Relaxed point defects in Ba4GaON3 (Pbca)

Each is one defect in a periodic cell, named by the atoms that it adds and removes. Nearby atoms may have rearranged, and its site needn't be the most stable one. Unless it was free, the lattice is the bulk crystal's, which may come from another functional.

O in place of one Ga atom (Ba64Ga15N48O17, charge -1, atomic moments summing to 1.5 μB), loosely relaxed in r2SCAN:
144
Lattice="-7.8764 0 7.8645 7.8764 0 7.8645 0 24.7194 0" pbc="T T T"
Ba 0.655 2.443 0.915
N -0.515 21.575 1.088
N 1.129 15.607 1.153
Ba -1.212 10.821 1.383
Ba 0.406 18.807 1.862
Ba -0.493 6.231 2.164
N -1.121 3.366 2.731
Ba -0.067 13.868 2.718
Ba 0.927 23.474 2.68
N 0.469 9.271 2.881
Ba 2.513 16.06 3.682
O -2.087 11.598 3.84
Ga -1.599 16.542 3.783
O -1.75 23.9 3.845
Ga -2.383 4.218 3.852
N -1.506 18.41 3.852
N 2.43 18.678 3.938
N -2.555 6.089 3.98
N 1.51 6.261 4.003
Ga 1.561 8.14 3.972
Ga 2.317 20.561 3.978
O 2.07 13.138 4.057
Ba -1.407 21.048 4.138
O 2.055 0.663 4.236
Ba 1.734 3.537 4.18
Ba -2.519 8.634 4.243
N -3.372 3.105 5.035
N -0.519 15.456 4.96
Ba 3.837 23.173 5.019
Ba -1.061 1.538 5.131
N 4.426 3.211 5.092
N 2.78 9.103 5.115
Ba 0.059 10.83 5.136
Ba -2.874 13.871 5.142
N 1.162 21.531 5.12
Ba -3.977 23.213 5.07
Ba 4.984 13.85 5.176
Ba 3.56 6.258 5.832
Ba 0.424 18.09 5.78
Ba -4.476 5.629 5.915
Ba -0.462 5.883 6.01
Ba -3.52 18.278 5.985
Ba 4.327 18.366 5.988
Ba -5.066 1.566 6.394
Ba 1.099 13.886 6.546
Ba 2.966 1.316 6.733
N 0.517 3.149 6.743
N -1.188 9.116 6.737
N 6.674 9.201 6.704
Ba 4.106 10.792 6.69
Ba -3.786 10.892 6.675
N -4.475 15.529 6.748
N 3.404 15.521 6.739
N -2.791 21.431 6.712
N 5.02 21.447 6.739
Ba -0.187 23.252 6.65
O 5.476 0.669 7.591
Ba 2.315 21.099 7.641
O -1.832 0.598 7.651
Ba 1.446 8.763 7.691
O -2.009 13.021 7.651
O 5.821 13.004 7.683
N -1.44 18.555 7.748
N 6.424 18.615 7.745
Ga -1.527 20.436 7.718
Ga 6.331 20.499 7.749
Ba -5.499 21.066 7.713
N -2.527 6.26 7.797
Ga -2.459 8.129 7.815
Ga 5.585 8.131 7.826
Ba -6.349 8.915 7.825
Ba 5.306 3.625 7.918
Ga 1.635 4.201 7.893
N 1.53 6.077 7.898
N 5.51 6.255 7.862
N -6.485 6.371 7.904
Ba -2.323 3.564 8.039
O 1.89 11.598 8.01
Ga -5.485 16.595 7.986
Ga 2.38 16.575 7.976
N 2.454 18.448 7.976
N -5.391 18.473 7.964
O -5.885 11.718 8.07
Ba -1.545 15.976 8.08
Ba 6.26 16.006 8.056
O 1.896 23.968 8.084
O -6.71 5.106 8.163
O -6.161 24.44 8.171
Ba 0.201 1.469 8.981
N 2.813 3.174 8.982
N 4.426 9.173 8.986
N -3.439 9.278 8.988
Ba -4.095 13.823 9.014
Ba 3.747 13.797 9.038
N 1.152 15.546 9.019
N -0.491 21.466 8.966
Ba -1.105 10.861 9.11
Ba 4.995 23.147 9.111
N -4.71 3.234 9.222
Ba -2.699 23.083 9.183
Ba -4.458 5.939 9.746
Ba 3.511 6.512 9.776
Ba 0.399 18.835 9.759
Ba -0.416 6.507 9.895
Ba -3.479 18.997 9.934
Ba 4.335 18.993 9.92
Ba -3.789 1.391 10.52
Ba 4.222 1.521 10.49
N -1.187 3.118 10.609
Ba 2.809 10.809 10.589
Ba -4.997 10.877 10.634
Ba -0.099 13.849 10.63
N -2.793 15.54 10.588
N 5.076 15.533 10.568
Ba 1.081 23.213 10.598
N 0.467 9.181 10.726
N -4.462 21.623 10.667
N 3.438 21.58 10.765
Ba 1.434 3.634 11.484
Ba 2.487 16.051 11.516
O -2.077 11.612 11.632
O -1.698 23.77 11.65
Ga -2.386 4.166 11.683
N -2.42 6.058 11.679
Ga -1.61 16.537 11.692
Ba -2.462 8.675 11.793
N -1.503 18.402 11.772
O 2.292 0.542 11.853
N 1.487 6.258 11.881
O 2.074 13.135 11.905
N 2.415 18.656 11.861
Ga 1.533 8.133 11.968
Ga 2.355 20.53 11.973
Ba -1.355 21.055 12.172
N -0.528 15.435 12.856
Ba -1.263 1.473 13.011
N 2.711 9.2 13.011
Ba 0.032 10.838 13.01
N 1.204 21.561 13.088
Ba 0.425 18.057 13.68
Ba -0.425 5.743 13.816
N 0.493 3.041 14.038
Ba 1.119 13.904 14.429
Ba -0.142 23.388 14.669

O in place of one Ga atom (Ba64Ga15N48O17, charge -3), loosely relaxed in r2SCAN:
144
Lattice="-7.8764 0 7.8645 7.8764 0 7.8645 0 24.7194 0" pbc="T T T"
Ba 0.794 2.78 0.833
N -0.541 21.61 1.042
N 1.108 15.575 1.136
Ba -1.242 10.737 1.423
Ba 0.406 18.944 1.834
Ba -0.489 6.438 2.179
Ba 1.021 23.42 2.569
Ba -0.076 13.81 2.707
N -1.105 3.394 2.782
N 0.477 9.303 2.95
Ba 2.437 16.058 3.621
O -2.066 11.648 3.841
Ga -1.577 16.569 3.764
N -1.484 18.442 3.813
O -1.877 23.913 3.79
Ga -2.369 4.202 3.937
Ga 1.599 8.16 4.032
N 2.461 18.671 3.958
Ga 2.351 20.554 3.968
Ba 1.483 3.53 4.109
N -2.59 6.059 4.106
N 1.51 6.291 4.069
O 2.09 13.19 4.064
Ba -1.455 21.126 4.104
O 1.957 0.648 4.208
Ba -2.614 8.593 4.302
N -0.503 15.489 4.946
N -3.371 3.004 5.035
N 4.399 3.181 5.007
N 1.141 21.534 5.034
Ba 3.833 23.228 5.002
Ba -1.061 1.436 5.119
Ba -2.875 13.899 5.132
Ba -4.081 23.212 5.055
N 2.763 9.187 5.163
N -5.156 9.254 5.174
Ba 0.038 10.792 5.19
Ba 4.974 13.9 5.165
Ba 3.58 5.803 5.83
Ba 0.411 18.142 5.756
Ba 4.337 18.212 5.961
Ba -3.528 18.255 5.968
Ba -4.555 5.574 6.063
Ba -0.487 6.004 6.068
Ba -5.058 1.518 6.432
Ba 1.081 13.89 6.547
N -2.808 21.4 6.639
Ba 2.961 1.406 6.677
N 0.596 3.18 6.684
N 6.513 9.209 6.677
Ba -3.762 10.927 6.714
Ba 4.111 10.853 6.714
N -4.482 15.514 6.741
N 5.021 21.479 6.673
Ba -0.115 23.223 6.675
N -1.185 9.082 6.765
N 3.395 15.514 6.758
O -1.641 0.534 7.628
O 5.453 0.675 7.562
O -1.947 13.059 7.648
Ba -5.443 21.103 7.644
Ba 2.379 21.07 7.569
Ba 1.589 8.678 7.695
O 5.876 13.048 7.711
N -1.46 18.555 7.747
Ga -1.55 20.439 7.676
Ga 6.292 20.523 7.715
N 5.401 6.226 7.84
Ga 5.448 8.097 7.792
N 6.391 18.64 7.756
Ga 1.604 4.218 7.936
N -2.548 6.269 7.864
Ga -2.483 8.132 7.86
Ba -6.269 8.936 7.868
N 2.449 18.45 7.928
O -5.733 23.862 7.906
Ba -2.247 3.539 8.006
N 1.463 6.088 8.007
N -6.515 6.592 8.034
Ga -5.514 16.575 7.966
Ga 2.35 16.577 7.966
N -5.408 18.442 7.96
O 1.998 23.918 8.035
Ba 5.429 3.565 8.074
O 1.949 11.692 8.076
O -5.797 11.857 8.136
Ba -1.536 15.988 8.086
Ba 6.319 16.014 8.092
O -6.828 5.243 8.366
N -0.498 21.485 8.88
Ba 0.276 1.472 9.045
N -4.55 3.076 9.026
N 2.854 3.211 8.962
N 4.384 9.137 9.047
N -3.432 9.335 9.004
Ba -4.068 13.827 9
Ba 3.753 13.813 9.031
N 1.118 15.569 9.012
Ba -2.796 23.158 9.067
Ba 4.943 23.207 9.061
Ba -1.079 10.805 9.157
Ba -4.532 5.823 9.717
Ba 0.402 18.887 9.719
Ba 3.499 6.355 9.845
Ba -3.498 18.969 9.901
Ba 4.334 18.956 9.905
Ba -0.435 6.555 9.973
Ba 4.182 1.519 10.543
Ba 1.04 23.156 10.53
Ba -3.746 1.456 10.646
N -1.138 3.126 10.597
Ba 2.795 10.83 10.614
Ba -0.118 13.822 10.622
N -2.809 15.58 10.598
N 5.076 15.561 10.575
N -4.463 21.614 10.638
Ba -4.983 10.912 10.667
N 3.386 21.535 10.698
N 0.461 9.219 10.796
Ba 2.441 16.028 11.52
Ba 1.412 3.633 11.593
O -2.042 11.719 11.625
O -1.735 23.758 11.555
Ga -2.308 4.166 11.693
Ga -1.583 16.567 11.655
N -1.485 18.435 11.716
O 2.24 0.482 11.762
N -2.396 6.043 11.768
N 1.508 6.29 11.928
Ba -2.582 8.584 11.916
O 2.081 13.186 11.887
N 2.424 18.621 11.857
Ga 2.335 20.497 11.925
Ga 1.559 8.155 12.007
Ba -1.467 21.077 12.091
N -0.53 15.481 12.85
Ba -1.255 1.45 13.044
Ba -0.024 10.789 13.043
N 1.138 21.502 13.011
Ba 0.409 18.138 13.664
N 0.576 2.909 13.987
Ba -0.339 5.813 13.989
Ba 1.099 13.89 14.427
Ba -0.083 23.34 14.597

O in place of one Ga atom (Ba64Ga15N48O17, charge -2, atomic moments summing to 0.7 μB), loosely relaxed in r2SCAN:
144
Lattice="-7.8764 0 7.8645 7.8764 0 7.8645 0 24.7194 0" pbc="T T T"
Ba 0.768 2.666 0.859
N -0.546 21.623 1.027
N 1.117 15.561 1.134
Ba -1.245 10.743 1.458
Ba 0.4 18.965 1.829
Ba -0.518 6.482 2.245
Ba 1.015 23.409 2.562
N -1.08 3.395 2.747
Ba -0.062 13.823 2.696
N 0.495 9.264 2.936
Ba 2.44 16.074 3.625
Ga -1.575 16.567 3.757
N -1.491 18.441 3.8
O -1.9 23.927 3.776
Ga -2.318 4.195 3.926
O -2.126 11.561 3.913
N 1.535 6.278 4.039
Ga 1.639 8.15 4.028
N 2.455 18.68 3.955
Ga 2.339 20.562 3.965
Ba 1.463 3.539 4.141
N -2.53 6.056 4.1
O 2.085 13.187 4.06
Ba -1.475 21.128 4.101
O 1.955 0.669 4.181
Ba -2.686 8.617 4.299
N -0.502 15.488 4.943
N -3.359 3.022 5.009
N 4.386 3.191 4.991
N 1.127 21.538 5.031
Ba 3.817 23.231 4.989
Ba -1.062 1.414 5.103
Ba -2.866 13.906 5.127
Ba -4.097 23.22 5.05
N 2.785 9.17 5.173
N -5.184 9.255 5.23
Ba 0.042 10.758 5.202
Ba 4.975 13.907 5.164
Ba 0.403 18.157 5.749
Ba 3.587 5.819 5.847
Ba -4.492 5.529 6.009
Ba -3.534 18.246 5.958
Ba 4.333 18.224 5.956
Ba -0.465 6.127 6.088
Ba -5.053 1.538 6.428
Ba 1.083 13.887 6.536
N -2.818 21.412 6.628
Ba 2.953 1.404 6.674
N 0.58 3.185 6.694
Ba 4.155 10.862 6.719
Ba -3.725 10.952 6.714
N -4.481 15.507 6.738
N 5.011 21.485 6.661
Ba -0.133 23.214 6.68
N -1.179 9.059 6.787
N 6.579 9.21 6.754
N 3.393 15.516 6.752
O -1.664 0.553 7.607
O 5.444 0.702 7.565
Ba -5.449 21.101 7.633
Ba 2.381 21.075 7.565
Ba 1.651 8.72 7.749
O -1.951 13.038 7.664
O 5.853 13.012 7.711
N -1.473 18.565 7.742
Ga -1.568 20.447 7.675
Ga 6.283 20.532 7.704
Ga 5.479 8.089 7.827
N 6.386 18.649 7.754
Ga 1.595 4.223 7.932
N 5.46 6.215 7.858
N -2.581 6.264 7.852
Ga -2.501 8.128 7.87
Ba -6.248 8.983 7.894
N -5.421 18.44 7.948
N 2.44 18.452 7.92
O -5.75 23.909 7.902
Ba -2.21 3.548 7.98
N 1.48 6.098 8.012
N -6.449 6.49 8.008
Ga -5.518 16.574 7.958
Ga 2.342 16.58 7.957
O 1.975 23.944 8.035
Ba 5.435 3.539 8.067
O 1.983 11.668 8.083
O -5.808 11.799 8.119
Ba -1.541 15.996 8.079
Ba 6.318 16.029 8.091
O -6.792 5.236 8.362
N -0.519 21.494 8.884
Ba 0.273 1.452 9.026
N -4.578 3.104 8.975
N 2.852 3.222 8.958
N -3.439 9.328 9.017
Ba -4.081 13.836 8.999
Ba 3.744 13.829 9.016
N 1.118 15.565 9.009
N 4.398 9.108 9.082
Ba -2.811 23.168 9.063
Ba 4.95 23.213 9.057
Ba -1.086 10.792 9.18
Ba 0.396 18.897 9.712
Ba -4.474 5.77 9.772
Ba 3.51 6.285 9.84
Ba -3.509 18.972 9.894
Ba 4.325 18.964 9.894
Ba -0.417 6.577 9.975
Ba 4.17 1.515 10.532
Ba 1.035 23.161 10.524
Ba -3.757 1.481 10.618
N -1.149 3.119 10.587
Ba 2.791 10.857 10.635
Ba -0.121 13.837 10.603
N -2.805 15.568 10.591
N 5.08 15.55 10.573
N -4.484 21.621 10.623
Ba -4.942 10.925 10.708
N 3.379 21.548 10.686
N 0.466 9.221 10.819
Ba 2.44 16.039 11.512
Ba 1.386 3.6 11.583
O -1.765 23.782 11.552
Ga -2.296 4.158 11.699
O -2.105 11.648 11.673
Ga -1.587 16.568 11.65
N -1.496 18.436 11.708
O 2.206 0.526 11.757
N -2.357 6.037 11.789
N 1.531 6.288 11.936
Ba -2.549 8.587 11.943
O 2.063 13.176 11.888
N 2.422 18.63 11.85
Ga 2.331 20.505 11.913
Ga 1.559 8.155 12.028
Ba -1.476 21.084 12.076
N -0.529 15.482 12.845
Ba -1.265 1.438 13.047
N 1.132 21.511 12.999
Ba -0.017 10.804 13.066
Ba 0.402 18.149 13.654
N 0.547 2.945 14.015
Ba -0.35 5.754 13.95
Ba 1.103 13.892 14.412
Ba -0.082 23.332 14.583

N in place of one O atom (Ba64Ga16N49O15, charge -1), relaxed in r2SCAN:
144
Lattice="-7.8764 0 7.8645 7.8764 0 7.8645 0 24.7194 0" pbc="T T T"
N -0.595 21.571 1.082
Ba 0.177 1.48 1.189
N 1.106 15.569 1.182
Ba -1.062 10.819 1.259
Ba 0.377 18.94 1.874
Ba -0.389 6.533 2.064
N -1.133 3.237 2.714
Ba 1.064 23.202 2.714
Ba -0.161 13.844 2.769
N 0.546 9.238 2.856
Ba 1.525 3.645 3.638
Ba 2.399 16.025 3.675
O -2.043 24.017 3.743
Ga -2.347 4.217 3.799
O -1.965 11.68 3.76
Ga -1.61 16.579 3.805
N -2.426 6.097 3.874
N -1.519 18.453 3.85
N 1.511 6.298 4.025
N 2.435 18.615 4
N 1.87 0.767 4.077
Ga 1.605 8.162 4.059
O 1.952 13.054 4.102
Ga 2.339 20.492 4.058
Ba -2.401 8.684 4.189
Ba -1.546 21.081 4.168
N -3.409 3.15 4.993
N 4.542 3.155 5.043
N -0.557 15.504 5.011
Ba -0.977 1.501 5.131
N -5.046 9.157 5.119
N 2.828 9.177 5.111
Ba 0.146 10.882 5.096
N 1.089 21.461 5.111
Ba -4.121 23.232 5.107
Ba 3.778 23.239 5.08
Ba -2.886 13.898 5.189
Ba 4.993 13.897 5.19
Ba -4.317 5.785 5.816
Ba 3.546 5.776 5.804
Ba 0.383 18.187 5.799
Ba -0.372 5.786 5.988
Ba -3.558 18.185 5.994
Ba 4.319 18.176 5.991
Ba 2.829 1.533 6.549
Ba -4.998 1.543 6.593
Ba 1.054 13.894 6.61
N -1.116 9.151 6.685
Ba -3.784 10.873 6.705
Ba 4.092 10.879 6.707
N -2.843 21.489 6.68
N 4.997 21.459 6.681
Ba -0.139 23.257 6.703
N 0.533 3.167 6.83
N -4.49 15.5 6.789
N 3.382 15.498 6.788
Ba -6.341 8.685 7.615
Ba 1.536 8.691 7.607
Ba -5.473 21.084 7.634
Ba 2.385 21.062 7.613
O -1.868 0.637 7.693
O 5.969 0.65 7.68
Ga -2.334 8.138 7.743
Ga 5.539 8.139 7.738
O -1.968 13.058 7.695
O 5.906 13.059 7.695
Ga -1.606 20.506 7.735
Ga 6.244 20.495 7.741
N -2.416 6.264 7.788
N 5.449 6.265 7.784
N -1.504 18.628 7.786
N 6.364 18.618 7.791
N -6.381 6.094 7.942
N 1.513 6.113 7.942
N -5.456 18.448 7.947
N 2.419 18.445 7.944
O -5.856 23.968 7.948
Ga -6.266 4.217 7.969
Ga 1.604 4.234 8.015
O -5.897 11.672 8.032
O 1.981 11.676 8.043
Ga -5.547 16.575 7.992
Ga 2.327 16.574 7.992
Ba -2.359 3.625 8.103
Ba 5.453 3.625 8.077
Ba -1.532 16.033 8.118
Ba 6.34 16.028 8.117
O 1.971 23.993 8.074
N -3.389 9.213 8.948
N 4.488 9.217 8.943
Ba 0.199 1.49 9.04
N -5.011 3.244 9.012
Ba -4.088 13.843 9.022
Ba 3.783 13.842 9.025
N 1.104 15.57 9.048
N -0.566 21.571 8.953
N 2.843 3.261 9.074
Ba -1.06 10.819 9.125
Ba -2.867 23.2 9.123
Ba 4.962 23.193 9.108
Ba -4.32 6.516 9.736
Ba 3.558 6.528 9.741
Ba 0.379 18.935 9.743
Ba -0.383 6.537 9.928
Ba -3.552 18.924 9.917
Ba 4.314 18.931 9.923
Ba -4.997 10.831 10.54
Ba 2.884 10.825 10.545
Ba -3.822 1.49 10.65
Ba 4.099 1.49 10.646
N -1.062 3.254 10.618
Ba -0.154 13.837 10.633
N -2.829 15.567 10.613
N 5.042 15.573 10.616
Ba 1.034 23.179 10.558
N 0.552 9.228 10.724
N -4.476 21.562 10.725
N 3.362 21.566 10.722
Ba 2.395 16.027 11.547
Ba 1.548 3.664 11.571
O -1.959 11.676 11.627
Ga -2.311 4.218 11.675
N -2.436 6.097 11.722
Ga -1.604 16.572 11.669
N -1.513 18.443 11.714
O -1.919 23.972 11.653
N 1.515 6.282 11.886
Ga 1.607 8.151 11.928
N 2.428 18.618 11.873
Ga 2.322 20.495 11.932
O 1.964 0.702 11.955
Ba -2.414 8.688 12.047
O 1.963 13.054 11.967
Ba -1.556 21.066 12.052
N -0.554 15.496 12.875
Ba -1.045 1.521 13.038
Ba 0.15 10.875 12.963
N 1.084 21.471 12.992
Ba 0.382 18.189 13.673
Ba -0.39 5.789 13.853
N -1.112 9.144 14.546
Ba 1.054 13.894 14.475
N 0.582 3.148 14.613
Ba -0.173 23.234 14.587

N in place of one Ba atom (Ba63Ga16N49O16, charge +1), loosely relaxed in r2SCAN:
144
Lattice="-7.8764 0 7.8645 7.8764 0 7.8645 0 24.7194 0" pbc="T T T"
N 0.997 15.594 1.004
N -0.542 21.542 1.022
Ba 0.146 1.572 1.242
Ba -0.998 10.963 1.266
Ba 0.335 18.826 1.796
Ba -0.346 6.215 2.128
N 0.614 9.001 2.635
Ba 1.022 23.233 2.644
N -1.116 3.262 2.828
Ba 2.734 10.72 2.787
Ba 0.018 13.843 3.015
Ba 2.53 16.123 3.298
O 2.511 13.294 3.516
Ga -1.768 16.542 3.711
Ba 1.726 3.646 3.795
N -1.59 18.412 3.786
O -1.865 23.94 3.803
Ga -2.387 4.266 3.891
N -2.398 6.137 3.896
O -1.607 11.776 3.889
N 2.386 18.647 3.889
Ga 2.253 20.522 3.98
O 2.037 0.639 4.138
Ga 1.571 8.139 4.069
Ba -1.486 21.048 4.136
N 1.472 6.265 4.193
Ba -1.772 8.984 4.167
Ba -3.088 13.761 4.951
N -0.754 15.474 4.951
Ba -4.072 23.194 5.046
N -3.376 3.145 5.089
N 4.465 3.161 5.109
N 2.898 9.099 5.056
N 1.074 21.517 5.088
Ba 3.696 23.217 5.097
Ba -1.031 1.617 5.229
N -5.119 9.083 5.159
Ba 0.377 18.005 5.656
Ba -4.242 6.412 5.845
Ba 3.592 5.974 5.895
Ba 4.358 18.701 5.875
N 1.82 14.449 5.985
Ba -3.531 18.276 5.976
Ba -0.361 5.664 6.067
Ba -0.02 11.913 6.193
N 2.676 15.158 6.216
N -4.576 15.499 6.616
Ba -0.238 23.317 6.636
Ba -4.921 1.424 6.676
Ba 2.886 1.472 6.686
N -2.852 21.397 6.657
N 4.989 21.391 6.654
N -1.09 9.325 6.787
Ba -3.837 10.765 6.764
Ba 4.077 10.814 6.818
N 0.591 3.1 6.868
Ba 1.423 8.66 7.49
O 5.37 13.164 7.528
O -2.015 12.902 7.557
Ga -1.545 20.448 7.649
Ba -5.569 21.049 7.556
Ba 2.202 21.143 7.648
O -2.014 0.651 7.728
N -1.386 18.562 7.678
N 6.337 18.573 7.725
Ga 6.297 20.468 7.7
O 5.876 0.703 7.799
Ba -6.495 8.623 7.816
O -6.188 11.602 7.791
Ba -1.452 15.762 7.815
N 2.456 18.389 7.812
N -6.243 5.99 7.941
N 5.525 6.342 7.919
N -2.306 6.357 7.928
Ga -2.213 8.223 7.858
Ga 5.65 8.204 7.875
Ga -5.562 16.564 7.853
N -5.434 18.425 7.941
O 2.024 23.845 7.907
Ga -6.143 4.136 7.968
N 1.613 6.041 7.981
O -5.832 23.899 7.997
Ba -2.573 3.751 8.068
Ga 1.702 4.179 8.052
Ba 6.226 15.877 8.099
Ba 5.356 3.717 8.175
O 1.806 11.462 8.165
Ga 2.025 16.798 8.372
N -0.565 21.54 8.911
N -3.398 9.266 8.996
N 4.595 9.321 9.041
Ba -4.124 13.733 8.956
Ba -2.934 23.126 9.047
Ba 0.078 1.588 9.097
N -5.036 3.098 9.118
N 2.855 3.117 9.127
Ba 3.325 13.673 9.094
N 1.163 15.464 9.111
Ba 4.988 23.14 9.052
Ba -1.068 10.745 9.379
Ba -4.292 6.69 9.806
Ba -3.543 19.017 9.822
Ba 0.223 19.016 9.803
Ba 3.61 6.747 9.861
Ba 4.305 18.973 9.887
Ba -0.324 6.299 9.99
N -2.773 15.526 10.401
N 4.885 15.557 10.508
Ba 1.09 23.273 10.513
Ba 2.819 10.597 10.612
Ba -3.694 1.423 10.655
Ba 4.229 1.433 10.655
N -1.18 3.201 10.663
Ba -0.135 13.798 10.66
N -4.518 21.6 10.708
N 3.34 21.597 10.66
N 0.459 9.082 10.796
Ga -1.679 16.542 11.577
Ga -2.389 4.216 11.725
O -1.739 11.739 11.741
O 2.212 13.117 11.732
Ba 2.414 16.08 11.694
N -1.606 18.426 11.7
O -1.922 23.95 11.692
Ba 1.803 3.636 11.755
N -2.441 6.087 11.76
N 2.368 18.661 11.801
Ga 2.279 20.532 11.865
O 2.164 0.554 11.997
N 1.51 6.187 12.009
Ga 1.492 8.063 12.021
Ba -1.503 21.243 11.977
Ba -2.279 8.666 12.134
Ba -2.948 13.678 12.748
N -0.608 15.457 12.773
N 1.066 21.542 12.924
Ba -1.106 1.589 13.14
Ba 0.309 10.837 13.165
Ba 0.302 18.081 13.637
Ba -0.342 5.651 13.921
Ba 1.031 13.94 14.424
N -1.108 9.23 14.609
Ba -0.13 23.304 14.563
N 0.592 3.047 14.698

N in place of one Ba atom (Ba63Ga16N49O16, charge -1, atomic moments summing to 1.3 μB), loosely relaxed in r2SCAN:
144
Lattice="-7.8764 0 7.8645 7.8764 0 7.8645 0 24.7194 0" pbc="T T T"
N -0.522 21.722 1.026
N 1.088 15.536 1.18
Ba -1.044 10.81 1.29
Ba 0.394 19.019 1.887
Ba -0.411 6.502 2.122
Ba 1.057 23.387 2.598
Ba -0.135 13.83 2.811
N -1.119 3.337 2.861
N 0.588 9.181 2.86
Ba 1.456 3.524 3.624
Ba 2.404 16.087 3.655
O -1.91 11.68 3.778
Ga -1.594 16.592 3.811
N -1.495 18.464 3.83
O -2.033 24.019 3.829
Ga -2.332 4.261 3.951
N -2.402 6.152 3.991
N 1.591 6.223 3.998
N 2.425 18.686 4.037
Ga 2.293 20.569 4.048
Ga 1.648 8.106 4.069
Ba -2.517 8.712 4.058
O 2.059 13.127 4.084
Ba -1.546 21.132 4.12
O 2.036 0.661 4.191
N 4.408 3.101 4.869
N -3.473 3.184 5.042
N -0.542 15.515 5.024
Ba -1.059 1.528 5.095
N 2.839 9.153 5.129
N 1.052 21.563 5.082
Ba -4.164 23.225 5.12
Ba 3.693 23.272 5.146
N -5.054 9.145 5.167
Ba 0.162 10.785 5.162
Ba -2.865 13.91 5.211
Ba 4.968 13.916 5.18
Ba -4.331 5.873 5.833
Ba 0.377 18.183 5.808
Ba 3.585 5.594 5.861
Ba -0.345 5.992 5.985
Ba -3.555 18.196 6.01
Ba 4.312 18.267 6.02
Ba 1.105 13.903 6.594
N -2.834 21.404 6.615
Ba 2.915 1.552 6.672
N -1.083 9.138 6.718
Ba -3.76 10.89 6.708
Ba 4.165 10.898 6.716
N 4.949 21.48 6.724
Ba -0.238 23.235 6.655
Ba -4.766 1.449 6.825
N 0.4 3.185 6.81
N -4.508 15.466 6.786
N 3.399 15.527 6.804
O 5.323 0.626 7.371
O -2.122 0.726 7.624
Ba -5.519 21.014 7.567
Ba 1.763 8.641 7.744
Ba -6.316 8.77 7.715
O -1.995 13.022 7.714
O 5.911 13.022 7.687
Ga -1.601 20.458 7.699
Ga 6.293 20.603 7.736
Ba 2.328 21.086 7.654
N 5.468 6.203 7.824
N -2.429 6.298 7.833
Ga 5.499 8.083 7.821
Ga -2.335 8.165 7.752
N -1.511 18.58 7.809
N 6.412 18.717 7.807
O -5.49 23.756 7.897
Ga 1.468 4.193 8.022
N -6.37 6.117 7.979
N 1.514 6.08 7.984
O -5.944 11.592 8.044
O 2.072 11.726 8.044
Ga -5.551 16.542 8
Ga 2.33 16.583 8.016
N -5.443 18.402 7.997
N 2.405 18.454 7.987
O 1.814 24.04 8.027
Ba -2.274 3.743 8.059
Ba -1.53 16.008 8.13
Ba 5.997 3.139 8.241
Ga -6.106 4.338 8.155
Ba 6.34 16.102 8.165
Ba 0.101 1.427 8.946
N -0.56 21.537 8.896
N -4.926 3.244 8.989
N -3.38 9.239 8.975
N 4.483 9.23 8.969
Ba -4.111 13.835 9.045
Ba 3.806 13.859 9.02
N 2.674 3.209 9.134
Ba -1.054 10.803 9.14
N 1.124 15.553 9.072
Ba -2.96 23.122 9.078
Ba 4.962 23.271 9.061
Ba 3.599 5.898 9.73
Ba -4.264 6.595 9.813
Ba 0.344 18.934 9.769
Ba -0.35 6.642 9.936
Ba -3.557 18.987 9.94
Ba 4.299 18.976 9.93
Ba 2.858 10.867 10.539
Ba 1.005 23.182 10.52
Ba -3.836 1.477 10.567
N -1.126 3.144 10.592
Ba -4.979 10.844 10.604
N -2.834 15.569 10.619
N 5.044 15.587 10.638
Ba 3.999 1.525 10.712
N 0.586 9.241 10.736
Ba -0.162 13.843 10.662
N -4.541 21.619 10.703
N 3.283 21.578 10.652
O -2.031 23.969 11.547
Ga -2.317 4.186 11.643
Ba 2.408 16.043 11.565
Ba 1.389 3.579 11.652
O -2.001 11.598 11.699
Ga -1.629 16.587 11.686
N -2.37 6.059 11.77
N 1.536 6.262 11.849
N -1.546 18.462 11.762
Ga 1.686 8.134 11.887
N 2.41 18.659 11.918
Ga 2.277 20.534 11.924
O 1.977 0.64 11.995
O 1.917 13.012 11.995
Ba -2.453 8.695 12.116
Ba -1.548 21.136 12.145
Ba -1.319 1.348 12.857
N -0.556 15.507 12.875
Ba 0.17 10.826 12.983
N 1.068 21.566 12.99
Ba 0.367 18.141 13.686
Ba -0.437 6.042 13.891
Ba 1.013 13.869 14.496
N 0.562 3.277 14.624
N -1.101 9.036 14.586
Ba 0.061 23.516 14.678
N 0.424 2.028 14.838
